Relaxed structures from a DFT study of one Cr atom on free-standing monolayer h-BN with a four-atom hole (one B and its three neighbours)

They can include metastable forms and reference structures, such as a clean host or a free molecule. Learned potentials proposed many of the starting structures, and made any amorphous part.

A slab (B35CrN33, net moment 2 μB), relaxed in r2SCAN+rVV10:
69
Lattice="14.9964 0 0 -7.4982 12.9873 0 0 0 14" pbc="T T F"
Cr 0.072 0.042 0.019
N 2.324 1.343 0.018
N 4.94 1.429 0.017
N 7.493 1.443 0.017
N 10.042 1.434 0.018
N 12.642 1.358 0.018
B -1.051 2.126 0.019
B 1.057 2.135 0.018
B 3.65 2.108 0.017
B 11.33 2.119 0.018
B 6.217 2.153 0.017
B 8.764 2.157 0.017
N -1.217 3.575 0.02
N 1.215 3.586 0.019
N 3.707 3.565 0.017
N 6.233 3.599 0.016
N 8.754 3.602 0.017
N 11.278 3.572 0.018
B -2.473 4.301 0.02
B 0 4.342 0.02
B 2.468 4.303 0.019
B 4.972 4.309 0.017
B 7.493 4.327 0.016
B 10.015 4.314 0.018
N -2.496 5.758 0.02
N -0.001 5.78 0.021
N 2.494 5.76 0.02
N 4.995 5.768 0.017
N 7.495 5.781 0.017
N 9.996 5.772 0.018
B -3.748 6.495 0.02
B -1.251 6.493 0.021
B 1.25 6.493 0.021
B 3.744 6.491 0.019
B 6.249 6.512 0.017
B 8.743 6.517 0.018
N -3.76 7.948 0.02
N -1.251 7.936 0.022
N 1.254 7.939 0.022
N 3.758 7.945 0.02
N 6.262 7.981 0.018
N 8.732 7.982 0.018
B -5.011 8.696 0.02
B -2.501 8.658 0.021
B 0 8.659 0.022
B 2.503 8.658 0.021
B 5.009 8.683 0.019
B 7.499 8.754 0.018
N -5.011 10.146 0.02
N -2.494 10.097 0.021
N 0.003 10.105 0.022
N 2.502 10.104 0.02
N 5.012 10.138 0.019
N 7.496 10.27 0.018
B -3.739 10.817 0.02
B -1.25 10.825 0.021
B 1.251 10.827 0.021
B 3.744 10.82 0.019
B -6.183 11.015 0.019
B 6.201 10.958 0.018
N -3.785 12.247 0.019
N -1.264 12.268 0.019
N 1.261 12.271 0.019
N 3.787 12.26 0.019
B -5.121 12.837 0.018
B 5.092 12.88 0.018
B -2.539 12.974 0.019
B -0.005 12.986 0.019
B 2.525 12.985 0.019

A slab (B35CrN33, net moment 2 μB), relaxed in r2SCAN+rVV10:
69
Lattice="14.9964 0 0 -7.4982 12.9873 0 0 0 14" pbc="T T F"
Cr 0.003 0.049 6.996
B 7.497 0.001 6.997
N 2.332 1.353 6.991
N 4.942 1.433 6.992
N 7.497 1.443 6.992
N 10.052 1.432 6.992
N 12.663 1.351 6.992
B -1.005 2.129 6.994
B 1.003 2.131 6.994
B 3.648 2.116 6.991
B 11.347 2.115 6.992
B 6.221 2.154 6.991
B 8.773 2.154 6.991
N -1.21 3.588 6.998
N 1.208 3.589 6.998
N 3.707 3.569 6.992
N 6.235 3.598 6.989
N 8.759 3.598 6.99
N 11.287 3.569 6.994
B -2.462 4.3 6.999
B 2.46 4.3 6.997
B 4.971 4.307 6.991
B 7.497 4.321 6.99
B 10.023 4.307 6.993
B -0.001 4.352 7.001
N -2.494 5.761 7.003
N -0.001 5.792 7.006
N 2.491 5.761 7
N 4.994 5.766 6.992
N 7.497 5.775 6.99
N 10 5.766 6.995
B -3.745 6.489 7.001
B -1.252 6.499 7.008
B 1.249 6.499 7.006
B 3.742 6.489 6.997
B 6.248 6.504 6.991
B 8.746 6.504 6.993
N -3.761 7.945 7.003
N -1.255 7.945 7.011
N 1.252 7.945 7.009
N 3.758 7.945 6.999
N 6.26 7.971 6.992
N 8.733 7.971 6.994
B -5.011 8.681 6.998
B -2.505 8.661 7.007
B -0.002 8.664 7.01
B 2.502 8.661 7.004
B 5.008 8.681 6.995
B 7.497 8.731 6.992
N -5.019 10.139 6.998
N -2.505 10.105 7.005
N -0.002 10.11 7.008
N 2.501 10.105 7.003
N 5.016 10.139 6.995
N 7.496 10.245 6.992
B -3.748 10.823 7
B -1.254 10.83 7.005
B 1.25 10.83 7.004
B 3.744 10.822 6.998
B -6.206 10.962 6.994
B 6.201 10.962 6.993
N -3.789 12.258 6.997
N -1.264 12.272 6.999
N 1.261 12.272 6.999
N 3.787 12.257 6.995
B -5.092 12.886 6.994
B 5.09 12.884 6.993
B -2.532 12.984 6.996
B 2.529 12.984 6.995
